Relaxed structures from a DFT study of an adlayer of Al(CH3) on Ru(0001)

They can include metastable forms and reference structures, such as a clean host or a free molecule. Learned potentials proposed many of the starting structures, and made any amorphous part.

A slab (Al6C6H18Ru64), relaxed in rev-vdW-DF2 with the first 32 atoms held:
94
Lattice="10.8425 0 0 -5.4212 9.3898 0 0 0 25" pbc="T T F"
Ru 0 1.565 6
Ru 2.711 1.565 6
Ru 5.421 1.565 6
Ru 8.132 1.565 6
Ru -1.355 3.912 6
Ru 1.355 3.912 6
Ru 4.066 3.912 6
Ru 6.777 3.912 6
Ru -2.711 6.26 6
Ru 0 6.26 6
Ru 2.711 6.26 6
Ru 5.421 6.26 6
Ru -4.066 8.607 6
Ru -1.355 8.607 6
Ru 1.355 8.607 6
Ru 4.066 8.607 6
Ru 1.355 0.783 8.138
Ru 4.066 0.783 8.138
Ru 6.777 0.783 8.138
Ru 9.487 0.783 8.138
Ru 0 3.13 8.138
Ru 2.711 3.13 8.138
Ru 5.421 3.13 8.138
Ru 8.132 3.13 8.138
Ru -1.355 5.477 8.138
Ru 1.355 5.477 8.138
Ru 4.066 5.477 8.138
Ru 6.777 5.477 8.138
Ru -2.711 7.825 8.138
Ru 0 7.825 8.138
Ru 2.711 7.825 8.138
Ru 5.421 7.825 8.138
Ru -1.349 3.913 10.248
Ru 4.073 3.92 10.248
Ru -1.349 8.607 10.23
Ru 4.071 8.604 10.248
Ru 0.011 1.557 10.256
Ru 2.713 1.556 10.264
Ru 5.432 1.557 10.264
Ru 8.133 1.556 10.257
Ru 1.361 3.905 10.252
Ru 6.78 3.904 10.252
Ru -2.699 6.257 10.26
Ru 0.002 6.258 10.26
Ru 2.725 6.253 10.262
Ru 5.419 6.252 10.261
Ru -4.056 8.605 10.261
Ru 1.359 8.605 10.262
Ru 1.383 0.775 12.344
Ru 4.069 0.784 12.323
Ru 6.758 0.775 12.343
Ru 2.774 3.098 12.325
Ru 5.363 3.093 12.331
Ru 4.071 5.45 12.349
Ru -1.349 5.49 12.348
Ru -2.672 7.835 12.324
Ru -0.029 7.831 12.323
Ru 9.49 0.795 12.378
Ru -0.003 3.121 12.378
Ru 8.144 3.12 12.374
Ru 1.356 5.482 12.378
Ru 6.783 5.487 12.377
Ru 2.694 7.817 12.38
Ru 5.447 7.817 12.377
Al 1.41 3.891 14.348
Al 6.741 3.903 14.345
Al -1.349 2.365 14.389
Al -4.02 7.04 14.37
Al 1.319 7.036 14.372
Al 4.071 8.589 14.367
C 1.894 3.743 16.253
C 6.252 3.764 16.25
C -3.542 7.185 16.276
C 0.838 7.164 16.278
C 4.06 8.465 16.342
C -1.349 2.501 16.364
H 2.833 4.292 16.428
H 5.323 4.33 16.425
H 2.073 2.687 16.51
H 6.055 2.711 16.51
H -2.604 6.637 16.456
H -0.096 6.607 16.452
H -3.369 8.241 16.538
H 0.656 8.217 16.546
H -1.346 3.559 16.675
H 4.052 7.41 16.66
H -0.461 2.019 16.8
H 8.601 2.026 16.797
H 3.168 8.949 16.767
H 4.948 8.942 16.782
H 1.13 4.141 16.937
H 7.023 4.151 16.931
H 6.53 6.781 16.949
H 1.609 6.763 16.951

A slab (Al6C6H18Ru64), relaxed in rev-vdW-DF2 with the first 32 atoms held:
94
Lattice="10.8425 0 0 -5.4212 9.3898 0 0 0 25" pbc="T T F"
Ru 0 1.565 6
Ru 2.711 1.565 6
Ru 5.421 1.565 6
Ru 8.132 1.565 6
Ru -1.355 3.912 6
Ru 1.355 3.912 6
Ru 4.066 3.912 6
Ru 6.777 3.912 6
Ru -2.711 6.26 6
Ru 0 6.26 6
Ru 2.711 6.26 6
Ru 5.421 6.26 6
Ru -4.066 8.607 6
Ru -1.355 8.607 6
Ru 1.355 8.607 6
Ru 4.066 8.607 6
Ru 1.355 0.783 8.138
Ru 4.066 0.783 8.138
Ru 6.777 0.783 8.138
Ru 9.487 0.783 8.138
Ru 0 3.13 8.138
Ru 2.711 3.13 8.138
Ru 5.421 3.13 8.138
Ru 8.132 3.13 8.138
Ru -1.355 5.477 8.138
Ru 1.355 5.477 8.138
Ru 4.066 5.477 8.138
Ru 6.777 5.477 8.138
Ru -2.711 7.825 8.138
Ru 0 7.825 8.138
Ru 2.711 7.825 8.138
Ru 5.421 7.825 8.138
Ru 6.77 3.901 10.245
Ru 4.06 8.595 10.245
Ru 0.01 1.569 10.252
Ru 2.715 1.561 10.253
Ru 5.428 1.569 10.258
Ru 8.141 1.564 10.264
Ru -1.34 3.907 10.253
Ru 1.359 3.907 10.262
Ru 4.079 3.905 10.258
Ru -2.701 6.264 10.252
Ru 0.004 6.256 10.253
Ru 2.717 6.264 10.258
Ru 5.431 6.259 10.264
Ru -4.051 8.602 10.253
Ru -1.352 8.602 10.262
Ru 1.368 8.6 10.258
Ru 1.302 0.748 12.331
Ru 9.545 0.747 12.334
Ru -0.013 3.115 12.34
Ru 8.134 3.191 12.34
Ru -1.409 5.442 12.33
Ru 6.834 5.442 12.334
Ru -2.724 7.81 12.34
Ru 5.423 7.886 12.34
Ru 4.08 0.774 12.376
Ru 6.78 0.782 12.384
Ru 2.711 3.135 12.379
Ru 5.453 3.141 12.351
Ru 1.369 5.469 12.376
Ru 4.069 5.477 12.384
Ru 0 7.83 12.379
Ru 2.742 7.835 12.351
Al 2.683 1.544 14.35
Al 8.174 1.569 14.336
Al -0.029 6.238 14.35
Al 5.463 6.265 14.336
Al 2.723 4.692 14.388
Al 0.013 9.386 14.388
C 2.208 1.264 16.242
C -0.51 5.955 16.24
C 8.541 1.788 16.255
C 5.829 6.485 16.256
C 5.493 0.024 16.366
H 2.114 0.184 16.438
H 1.228 1.726 16.444
H 9.491 2.333 16.371
C 2.779 4.724 16.366
H -0.604 4.874 16.433
H -1.492 6.415 16.438
H 6.775 7.037 16.372
H 5.511 1.058 16.745
H 3.682 4.219 16.742
H 2.793 5.76 16.742
H 0.974 8.905 16.739
H 8.638 0.819 16.768
H 7.752 2.367 16.76
H 1.903 4.219 16.798
H 5.934 5.515 16.767
H 5.035 7.056 16.761
H -0.805 8.909 16.798
H 2.939 1.681 16.95
H 0.217 6.371 16.952

A slab (Al6C6H18Ru64), relaxed in rev-vdW-DF2 with the first 32 atoms held:
94
Lattice="10.8425 0 0 -5.4212 9.3898 0 0 0 25" pbc="T T F"
Ru 0 1.565 6
Ru 2.711 1.565 6
Ru 5.421 1.565 6
Ru 8.132 1.565 6
Ru -1.355 3.912 6
Ru 1.355 3.912 6
Ru 4.066 3.912 6
Ru 6.777 3.912 6
Ru -2.711 6.26 6
Ru 0 6.26 6
Ru 2.711 6.26 6
Ru 5.421 6.26 6
Ru -4.066 8.607 6
Ru -1.355 8.607 6
Ru 1.355 8.607 6
Ru 4.066 8.607 6
Ru 1.355 0.783 8.138
Ru 4.066 0.783 8.138
Ru 6.777 0.783 8.138
Ru 9.487 0.783 8.138
Ru 0 3.13 8.138
Ru 2.711 3.13 8.138
Ru 5.421 3.13 8.138
Ru 8.132 3.13 8.138
Ru -1.355 5.477 8.138
Ru 1.355 5.477 8.138
Ru 4.066 5.477 8.138
Ru 6.777 5.477 8.138
Ru -2.711 7.825 8.138
Ru 0 7.825 8.138
Ru 2.711 7.825 8.138
Ru 5.421 7.825 8.138
Ru 8.139 1.571 10.245
Ru -2.705 6.257 10.21
Ru 1.354 8.598 10.245
Ru 4.079 8.6 10.248
Ru 0.001 1.56 10.255
Ru 2.717 1.573 10.26
Ru 5.43 1.56 10.254
Ru -1.352 3.912 10.266
Ru 1.372 3.903 10.259
Ru 4.062 3.903 10.26
Ru 6.786 3.912 10.266
Ru 0.002 6.258 10.266
Ru 2.716 6.261 10.255
Ru 5.431 6.256 10.267
Ru -4.058 8.601 10.267
Ru -1.35 8.599 10.267
Ru 6.84 0.746 12.333
Ru 9.428 0.743 12.336
Ru 8.137 3.119 12.344
Ru -1.384 5.494 12.328
Ru 6.815 5.497 12.326
Ru -2.709 7.782 12.326
Ru 0.012 7.826 12.344
Ru 5.421 7.825 12.345
Ru 2.715 7.896 12.336
Ru 1.366 0.768 12.378
Ru 4.063 0.768 12.385
Ru -0.005 3.14 12.384
Ru 2.716 3.127 12.363
Ru 5.433 3.139 12.385
Ru 1.345 5.477 12.384
Ru 4.085 5.474 12.378
Al 5.45 1.547 14.353
Al -0.016 1.554 14.351
Al -0.01 4.701 14.373
Al 5.45 4.702 14.371
Al 2.714 6.279 14.351
Al -2.704 9.362 14.371
C -0.388 1.34 16.275
C 5.811 1.335 16.279
C -0.358 4.913 16.301
C 5.811 4.91 16.297
C 2.727 6.712 16.274
C -2.713 8.946 16.297
H 5.897 0.265 16.526
H 10.395 0.269 16.528
H 6.767 1.819 16.534
H 9.482 1.798 16.518
H 6.782 4.452 16.544
H -0.448 5.983 16.547
H 1.83 7.298 16.53
H 3.611 7.325 16.512
H -3.597 8.335 16.541
H -1.309 4.424 16.565
H 5.867 5.98 16.553
H -1.816 8.361 16.555
H 2.69 0.453 16.935
H 0.376 1.801 16.918
H 5.027 1.771 16.917
H 5.043 4.447 16.935
H 0.433 4.484 16.934
H 2.747 5.82 16.919

A slab (Al6C6H18Ru64), relaxed in rev-vdW-DF2 with the first 32 atoms held:
94
Lattice="10.8425 0 0 -5.4212 9.3898 0 0 0 25" pbc="T T F"
Ru 0 1.565 6
Ru 2.711 1.565 6
Ru 5.421 1.565 6
Ru 8.132 1.565 6
Ru -1.355 3.912 6
Ru 1.355 3.912 6
Ru 4.066 3.912 6
Ru 6.777 3.912 6
Ru -2.711 6.26 6
Ru 0 6.26 6
Ru 2.711 6.26 6
Ru 5.421 6.26 6
Ru -4.066 8.607 6
Ru -1.355 8.607 6
Ru 1.355 8.607 6
Ru 4.066 8.607 6
Ru 1.355 0.783 8.138
Ru 4.066 0.783 8.138
Ru 6.777 0.783 8.138
Ru 9.487 0.783 8.138
Ru 0 3.13 8.138
Ru 2.711 3.13 8.138
Ru 5.421 3.13 8.138
Ru 8.132 3.13 8.138
Ru -1.355 5.477 8.138
Ru 1.355 5.477 8.138
Ru 4.066 5.477 8.138
Ru 6.777 5.477 8.138
Ru -2.711 7.825 8.138
Ru 0 7.825 8.138
Ru 2.711 7.825 8.138
Ru 5.421 7.825 8.138
Ru 5.439 1.555 10.246
Ru -2.693 6.25 10.246
Ru 0.009 1.56 10.262
Ru 2.709 1.556 10.252
Ru 8.133 1.557 10.259
Ru -1.348 3.915 10.259
Ru 1.362 3.909 10.253
Ru 4.072 3.918 10.251
Ru 6.779 3.911 10.265
Ru 0.001 6.252 10.259
Ru 2.719 6.255 10.262
Ru 5.419 6.251 10.252
Ru -4.059 8.614 10.252
Ru -1.352 8.606 10.265
Ru 1.363 8.61 10.259
Ru 4.073 8.603 10.253
Ru 1.382 0.767 12.339
Ru 4.072 0.847 12.34
Ru 2.772 3.095 12.327
Ru 5.369 3.092 12.34
Ru 4.093 5.462 12.339
Ru 6.783 5.541 12.34
Ru -2.763 7.788 12.34
Ru 5.483 7.79 12.327
Ru 6.76 0.792 12.35
Ru 9.491 0.787 12.381
Ru -0.002 3.124 12.381
Ru 8.139 3.126 12.379
Ru -1.372 5.487 12.35
Ru 1.359 5.482 12.381
Ru 0.008 7.82 12.379
Ru 2.709 7.819 12.38
Al 6.751 3.926 14.332
Al -1.379 8.623 14.332
Al -1.355 2.347 14.389
Al 1.404 3.884 14.351
Al 1.357 7.042 14.389
Al 4.116 8.578 14.351
C 1.869 3.615 16.248
C 4.589 8.306 16.246
C 6.383 4.139 16.252
C -1.748 8.833 16.252
H 2.745 0.026 16.369
C 9.431 2.376 16.366
H 5.418 4.656 16.368
C 1.303 7.077 16.366
H 4.679 7.226 16.445
H 5.57 8.765 16.444
H 1.958 2.536 16.451
H 2.85 4.075 16.451
H 8.531 1.863 16.74
H -1.434 3.41 16.744
H 0.395 6.581 16.744
H -1.889 7.861 16.75
H 1.3 8.113 16.741
H -0.532 1.876 16.798
H 6.317 3.17 16.77
H 7.157 4.743 16.752
H 2.175 6.564 16.798
H -0.939 9.371 16.771
H 1.137 4.04 16.95
H 3.86 8.728 16.952

A slab (Al7C7H21Ru64), relaxed in rev-vdW-DF2 with the first 32 atoms held:
99
Lattice="10.8425 0 0 -5.4212 9.3898 0 0 0 25" pbc="T T F"
Ru 0 1.565 6
Ru 2.711 1.565 6
Ru 5.421 1.565 6
Ru 8.132 1.565 6
Ru -1.355 3.912 6
Ru 1.355 3.912 6
Ru 4.066 3.912 6
Ru 6.777 3.912 6
Ru -2.711 6.26 6
Ru 0 6.26 6
Ru 2.711 6.26 6
Ru 5.421 6.26 6
Ru -4.066 8.607 6
Ru -1.355 8.607 6
Ru 1.355 8.607 6
Ru 4.066 8.607 6
Ru 1.355 0.783 8.138
Ru 4.066 0.783 8.138
Ru 6.777 0.783 8.138
Ru 9.487 0.783 8.138
Ru 0 3.13 8.138
Ru 2.711 3.13 8.138
Ru 5.421 3.13 8.138
Ru 8.132 3.13 8.138
Ru -1.355 5.477 8.138
Ru 1.355 5.477 8.138
Ru 4.066 5.477 8.138
Ru 6.777 5.477 8.138
Ru -2.711 7.825 8.138
Ru 0 7.825 8.138
Ru 2.711 7.825 8.138
Ru 5.421 7.825 8.138
Ru 1.36 3.909 10.249
Ru 6.782 3.912 10.249
Ru -2.69 6.248 10.247
Ru 5.415 6.248 10.246
Ru -4.059 8.619 10.246
Ru -1.352 8.604 10.249
Ru 4.072 8.604 10.249
Ru 0.014 1.559 10.261
Ru 2.71 1.56 10.261
Ru 5.437 1.556 10.253
Ru 8.129 1.556 10.254
Ru -1.347 3.915 10.262
Ru 4.07 3.916 10.261
Ru 0.002 6.252 10.262
Ru 2.722 6.25 10.261
Ru 1.361 8.614 10.254
Ru 1.361 0.754 12.345
Ru -1.371 5.486 12.345
Ru 4.094 5.487 12.345
Ru 6.782 5.548 12.32
Ru -2.769 7.786 12.32
Ru 5.484 7.789 12.315
Ru 4.068 0.788 12.37
Ru 6.783 0.779 12.355
Ru 9.491 0.784 12.372
Ru -0.01 3.12 12.376
Ru 2.731 3.119 12.374
Ru 5.42 3.127 12.37
Ru 8.144 3.123 12.366
Ru 1.358 5.491 12.375
Ru 0.009 7.819 12.366
Ru 2.708 7.82 12.371
Al 6.784 3.966 14.339
Al -1.405 8.584 14.339
Al 4.128 8.564 14.341
Al 4.113 2.326 14.383
Al 9.463 2.319 14.383
Al 1.361 3.909 14.367
Al 1.357 7.078 14.383
C 6.816 4.572 16.214
C 4.625 8.247 16.222
C -1.942 8.302 16.214
C 1.362 3.91 16.345
C 4.299 2.238 16.352
C 9.291 2.204 16.352
H 5.949 5.225 16.4
H 7.725 5.172 16.382
H -2.072 7.223 16.398
H 4.69 7.161 16.396
C 1.336 7.286 16.351
H 5.622 8.674 16.412
H -2.917 8.786 16.383
H 5.225 1.702 16.619
H 8.363 1.672 16.618
H 1.338 8.356 16.617
H 1.362 2.884 16.741
H 0.474 4.424 16.741
H 2.252 4.423 16.74
H -0.709 1.656 16.797
H 3.456 1.707 16.815
H -1.59 3.201 16.814
H 4.353 3.243 16.796
H 0.439 6.831 16.794
H 2.217 6.822 16.817
H 6.8 3.755 16.948
H -1.228 8.696 16.949
H 3.92 8.672 16.949

A slab (Al7C7H21Ru64), relaxed in rev-vdW-DF2 with the first 32 atoms held:
99
Lattice="10.8425 0 0 -5.4212 9.3898 0 0 0 25" pbc="T T F"
Ru 0 1.565 6
Ru 2.711 1.565 6
Ru 5.421 1.565 6
Ru 8.132 1.565 6
Ru -1.355 3.912 6
Ru 1.355 3.912 6
Ru 4.066 3.912 6
Ru 6.777 3.912 6
Ru -2.711 6.26 6
Ru 0 6.26 6
Ru 2.711 6.26 6
Ru 5.421 6.26 6
Ru -4.066 8.607 6
Ru -1.355 8.607 6
Ru 1.355 8.607 6
Ru 4.066 8.607 6
Ru 1.355 0.783 8.138
Ru 4.066 0.783 8.138
Ru 6.777 0.783 8.138
Ru 9.487 0.783 8.138
Ru 0 3.13 8.138
Ru 2.711 3.13 8.138
Ru 5.421 3.13 8.138
Ru 8.132 3.13 8.138
Ru -1.355 5.477 8.138
Ru 1.355 5.477 8.138
Ru 4.066 5.477 8.138
Ru 6.777 5.477 8.138
Ru -2.711 7.825 8.138
Ru 0 7.825 8.138
Ru 2.711 7.825 8.138
Ru 5.421 7.825 8.138
Ru 1.36 3.91 10.206
Ru 6.781 3.912 10.246
Ru -1.353 8.604 10.246
Ru 4.073 8.604 10.245
Ru 0.013 1.56 10.259
Ru 2.712 1.561 10.26
Ru 5.438 1.555 10.26
Ru 8.127 1.556 10.261
Ru -1.348 3.913 10.26
Ru 4.07 3.913 10.26
Ru -2.7 6.254 10.255
Ru 0.004 6.253 10.26
Ru 2.721 6.251 10.259
Ru 5.423 6.254 10.255
Ru -4.06 8.609 10.255
Ru 1.361 8.616 10.261
Ru 1.36 0.799 12.347
Ru 0.039 3.15 12.311
Ru 2.68 3.148 12.311
Ru 1.358 5.434 12.311
Ru -1.335 5.466 12.348
Ru 4.054 5.465 12.346
Ru 4.064 0.798 12.371
Ru 6.781 0.78 12.357
Ru 9.498 0.801 12.371
Ru 5.407 3.124 12.371
Ru 8.155 3.123 12.367
Ru 6.78 5.489 12.377
Ru -2.719 7.816 12.377
Ru 0.017 7.809 12.367
Ru 2.7 7.806 12.371
Ru 5.435 7.817 12.374
Al -1.293 2.375 14.359
Al 4.016 2.377 14.361
Al 6.781 3.876 14.363
Al -4.063 7.041 14.39
Al 1.361 6.975 14.359
Al -1.322 8.623 14.363
Al 4.033 8.626 14.361
C -0.777 2.673 16.237
C 3.51 2.673 16.242
C 1.356 6.379 16.238
C 6.787 3.674 16.332
C -1.146 8.722 16.332
C 3.853 8.727 16.331
H 0.208 2.213 16.418
H 2.524 2.218 16.427
H -0.677 3.755 16.418
H 3.416 3.755 16.425
H 0.465 5.756 16.417
H 2.242 5.751 16.42
C 6.775 7.043 16.368
H 6.789 2.604 16.601
H -0.219 9.256 16.601
H 2.925 9.262 16.597
H 5.9 4.134 16.789
H 7.678 4.135 16.784
H -3.18 6.531 16.766
H 5.885 6.53 16.761
H -1.101 7.722 16.786
H 3.805 7.727 16.785
H -4.069 8.071 16.761
H -1.989 9.263 16.787
H 4.695 9.267 16.787
H 4.223 2.259 16.968
H 9.354 2.264 16.967
H 1.357 7.2 16.967

A slab (Al7C7H21Ru64), relaxed in rev-vdW-DF2 with the first 32 atoms held:
99
Lattice="10.8425 0 0 -5.4212 9.3898 0 0 0 25" pbc="T T F"
Ru 0 1.565 6
Ru 2.711 1.565 6
Ru 5.421 1.565 6
Ru 8.132 1.565 6
Ru -1.355 3.912 6
Ru 1.355 3.912 6
Ru 4.066 3.912 6
Ru 6.777 3.912 6
Ru -2.711 6.26 6
Ru 0 6.26 6
Ru 2.711 6.26 6
Ru 5.421 6.26 6
Ru -4.066 8.607 6
Ru -1.355 8.607 6
Ru 1.355 8.607 6
Ru 4.066 8.607 6
Ru 1.355 0.783 8.138
Ru 4.066 0.783 8.138
Ru 6.777 0.783 8.138
Ru 9.487 0.783 8.138
Ru 0 3.13 8.138
Ru 2.711 3.13 8.138
Ru 5.421 3.13 8.138
Ru 8.132 3.13 8.138
Ru -1.355 5.477 8.138
Ru 1.355 5.477 8.138
Ru 4.066 5.477 8.138
Ru 6.777 5.477 8.138
Ru -2.711 7.825 8.138
Ru 0 7.825 8.138
Ru 2.711 7.825 8.138
Ru 5.421 7.825 8.138
Ru 2.717 1.561 10.245
Ru 8.134 1.561 10.246
Ru 0.004 6.26 10.246
Ru 5.426 6.257 10.206
Ru 0.006 1.573 10.261
Ru 5.427 1.567 10.255
Ru -1.339 3.903 10.26
Ru 1.351 3.904 10.261
Ru 4.079 3.908 10.259
Ru 6.778 3.909 10.259
Ru -2.707 6.261 10.259
Ru 2.718 6.26 10.26
Ru -4.055 8.599 10.259
Ru -1.354 8.601 10.255
Ru 1.365 8.601 10.256
Ru 4.07 8.601 10.26
Ru 5.426 3.147 12.346
Ru 4.105 5.497 12.311
Ru 6.746 5.495 12.311
Ru -2.723 7.812 12.346
Ru 2.731 7.813 12.348
Ru 5.424 7.781 12.311
Ru 1.345 0.763 12.371
Ru 4.08 0.774 12.374
Ru 6.768 0.773 12.377
Ru 9.504 0.766 12.367
Ru 0.005 3.127 12.357
Ru 2.722 3.149 12.371
Ru 8.13 3.146 12.371
Ru -1.37 5.471 12.371
Ru 1.378 5.471 12.367
Ru 0.004 7.837 12.377
Al 2.679 1.584 14.361
Al 8.166 1.58 14.363
Al 2.772 4.723 14.36
Al 8.081 4.724 14.361
Al 0.003 6.223 14.363
Al 5.428 9.322 14.36
Al 0.003 9.388 14.39
C 3.283 5.025 16.238
C 7.569 5.018 16.241
C 5.425 8.728 16.238
C 2.501 1.687 16.331
C 8.343 1.68 16.332
C 0.003 6.02 16.332
C 5.422 0 16.368
H 4.27 4.57 16.421
H 6.583 4.56 16.422
H -3.372 6.1 16.423
H 3.378 6.107 16.419
H -4.529 8.102 16.42
H 4.536 8.103 16.419
H 1.574 2.221 16.599
H 9.269 2.215 16.6
H 0.003 4.95 16.601
H 2.455 0.687 16.786
H 8.389 0.68 16.786
H 5.421 1.027 16.761
H 3.344 2.228 16.785
H 7.5 2.22 16.787
H -0.887 6.48 16.786
H 0.891 6.481 16.787
H -0.889 8.877 16.761
H 0.889 8.877 16.765
H 0.003 0.16 16.967
H -2.561 4.607 16.969
H 2.572 4.612 16.966

A slab (Al7C7H21Ru64), relaxed in rev-vdW-DF2 with the first 32 atoms held:
99
Lattice="10.8425 0 0 -5.4212 9.3898 0 0 0 25" pbc="T T F"
Ru 0 1.565 6
Ru 2.711 1.565 6
Ru 5.421 1.565 6
Ru 8.132 1.565 6
Ru -1.355 3.912 6
Ru 1.355 3.912 6
Ru 4.066 3.912 6
Ru 6.777 3.912 6
Ru -2.711 6.26 6
Ru 0 6.26 6
Ru 2.711 6.26 6
Ru 5.421 6.26 6
Ru -4.066 8.607 6
Ru -1.355 8.607 6
Ru 1.355 8.607 6
Ru 4.066 8.607 6
Ru 1.355 0.783 8.138
Ru 4.066 0.783 8.138
Ru 6.777 0.783 8.138
Ru 9.487 0.783 8.138
Ru 0 3.13 8.138
Ru 2.711 3.13 8.138
Ru 5.421 3.13 8.138
Ru 8.132 3.13 8.138
Ru -1.355 5.477 8.138
Ru 1.355 5.477 8.138
Ru 4.066 5.477 8.138
Ru 6.777 5.477 8.138
Ru -2.711 7.825 8.138
Ru 0 7.825 8.138
Ru 2.711 7.825 8.138
Ru 5.421 7.825 8.138
Ru 2.704 1.553 10.246
Ru 5.442 1.553 10.247
Ru 1.361 3.909 10.249
Ru 4.073 3.924 10.246
Ru 6.78 3.909 10.249
Ru -1.35 8.607 10.249
Ru 4.071 8.604 10.249
Ru 0.012 1.556 10.261
Ru 8.134 1.557 10.262
Ru -1.349 3.919 10.254
Ru -2.695 6.251 10.253
Ru -0.003 6.251 10.254
Ru 2.725 6.254 10.261
Ru 5.42 6.255 10.261
Ru -4.062 8.611 10.261
Ru 1.364 8.61 10.262
Ru 1.383 0.792 12.345
Ru 6.761 0.791 12.345
Ru 4.071 0.853 12.321
Ru 2.773 3.094 12.315
Ru 5.363 3.091 12.321
Ru 4.072 5.449 12.345
Ru 9.49 0.796 12.375
Ru -0.001 3.125 12.371
Ru 8.143 3.124 12.366
Ru -1.349 5.474 12.355
Ru 1.359 5.48 12.372
Ru 6.779 5.482 12.37
Ru -2.713 7.821 12.37
Ru 0.011 7.818 12.366
Ru 2.7 7.815 12.375
Ru 5.442 7.813 12.374
Al 1.42 3.873 14.341
Al 6.73 3.886 14.339
Al -1.352 8.661 14.339
Al -1.349 2.383 14.383
Al -4.022 7.019 14.383
Al 1.329 7.017 14.383
Al 4.071 8.604 14.367
C 1.928 3.571 16.221
C 6.206 3.588 16.216
C -1.341 9.266 16.215
C 4.067 8.605 16.345
H 3.197 0.508 16.396
H 4.974 0.496 16.389
H 2.02 2.488 16.4
H 6.103 2.506 16.397
C -1.356 2.59 16.351
H 2.916 4.022 16.406
H 5.222 4.05 16.392
C -3.846 6.925 16.353
C 1.149 6.91 16.351
H -1.356 3.66 16.617
H -2.92 6.391 16.623
H 0.223 6.374 16.616
H 4.066 7.578 16.741
H 3.178 9.119 16.739
H 4.956 9.117 16.742
H -0.469 2.13 16.809
H 8.595 2.131 16.802
H 1.992 6.368 16.803
H 6.153 6.387 16.808
H -3.8 7.927 16.801
H 1.103 7.908 16.808
H 1.217 3.984 16.95
H 6.916 3.996 16.948
H -1.344 8.448 16.948

A slab (Al9C9H27Ru64), relaxed in rev-vdW-DF2 with the first 32 atoms held:
109
Lattice="10.8425 0 0 -5.4212 9.3898 0 0 0 25" pbc="T T F"
Ru 0 1.565 6
Ru 2.711 1.565 6
Ru 5.421 1.565 6
Ru 8.132 1.565 6
Ru -1.355 3.912 6
Ru 1.355 3.912 6
Ru 4.066 3.912 6
Ru 6.777 3.912 6
Ru -2.711 6.26 6
Ru 0 6.26 6
Ru 2.711 6.26 6
Ru 5.421 6.26 6
Ru -4.066 8.607 6
Ru -1.355 8.607 6
Ru 1.355 8.607 6
Ru 4.066 8.607 6
Ru 1.355 0.783 8.138
Ru 4.066 0.783 8.138
Ru 6.777 0.783 8.138
Ru 9.487 0.783 8.138
Ru 0 3.13 8.138
Ru 2.711 3.13 8.138
Ru 5.421 3.13 8.138
Ru 8.132 3.13 8.138
Ru -1.355 5.477 8.138
Ru 1.355 5.477 8.138
Ru 4.066 5.477 8.138
Ru 6.777 5.477 8.138
Ru -2.711 7.825 8.138
Ru 0 7.825 8.138
Ru 2.711 7.825 8.138
Ru 5.421 7.825 8.138
Ru 0.001 1.569 10.229
Ru 2.717 1.561 10.173
Ru 5.433 1.571 10.228
Ru 1.352 3.909 10.229
Ru 4.087 3.907 10.229
Ru -4.051 8.592 10.228
Ru -1.354 8.595 10.229
Ru 8.136 1.571 10.264
Ru -1.352 3.91 10.295
Ru 6.784 3.91 10.292
Ru -2.704 6.255 10.292
Ru -0.003 6.253 10.264
Ru 2.716 6.271 10.273
Ru 5.433 6.253 10.264
Ru 1.374 8.597 10.271
Ru 4.06 8.597 10.273
Ru 1.403 0.808 12.269
Ru 4.025 0.805 12.272
Ru 2.714 3.076 12.27
Ru 6.747 0.772 12.368
Ru 9.525 0.773 12.366
Ru 0.066 3.091 12.355
Ru 5.362 3.089 12.354
Ru 1.382 5.448 12.365
Ru 4.045 5.446 12.369
Ru 2.718 7.821 12.373
Ru -2.704 7.897 12.354
Ru -0.004 7.856 12.369
Ru 5.44 7.859 12.368
Ru 8.134 3.095 12.49
Ru -1.324 5.493 12.49
Ru 6.752 5.492 12.486
Al 0.174 0.092 14.34
Al 5.27 0.091 14.342
Al 2.713 4.5 14.341
Al 8.135 1.116 14.398
Al -1.178 3.81 14.413
Al 6.594 3.812 14.413
Al -2.713 6.469 14.413
Al 0.392 6.481 14.398
Al 5.034 6.485 14.397
C 4.654 0.43 16.183
C 0.779 0.457 16.18
H 1.879 0.461 16.172
H 4.1 1.38 16.18
H 2.192 2.842 16.182
C 2.735 3.798 16.183
C 8.128 0.642 16.33
C 0.816 6.701 16.328
C 4.639 6.733 16.331
C -0.913 3.671 16.374
C 6.362 3.657 16.377
C -2.712 6.752 16.377
H 1.906 6.801 16.439
H 2.247 9.039 16.446
H 0.447 1.453 16.5
H 3.767 3.592 16.494
H 4.007 7.626 16.451
H -1.462 9.032 16.501
H 5.817 2.739 16.63
H 0.157 3.656 16.616
H -3.228 7.686 16.633
H 9.14 0.59 16.75
H -1.364 2.756 16.778
H 5.802 4.507 16.786
H 4.094 5.882 16.758
H -1.69 6.811 16.773
H 0.355 7.6 16.756
H 5.456 0.496 16.93
H 7.547 1.349 16.935
H 7.336 3.623 16.884
H -1.366 4.526 16.892
H 2.28 4.459 16.932
H 0.499 5.84 16.931
H -3.224 5.929 16.892
H 5.547 6.886 16.928
H -4.983 9.118 16.928
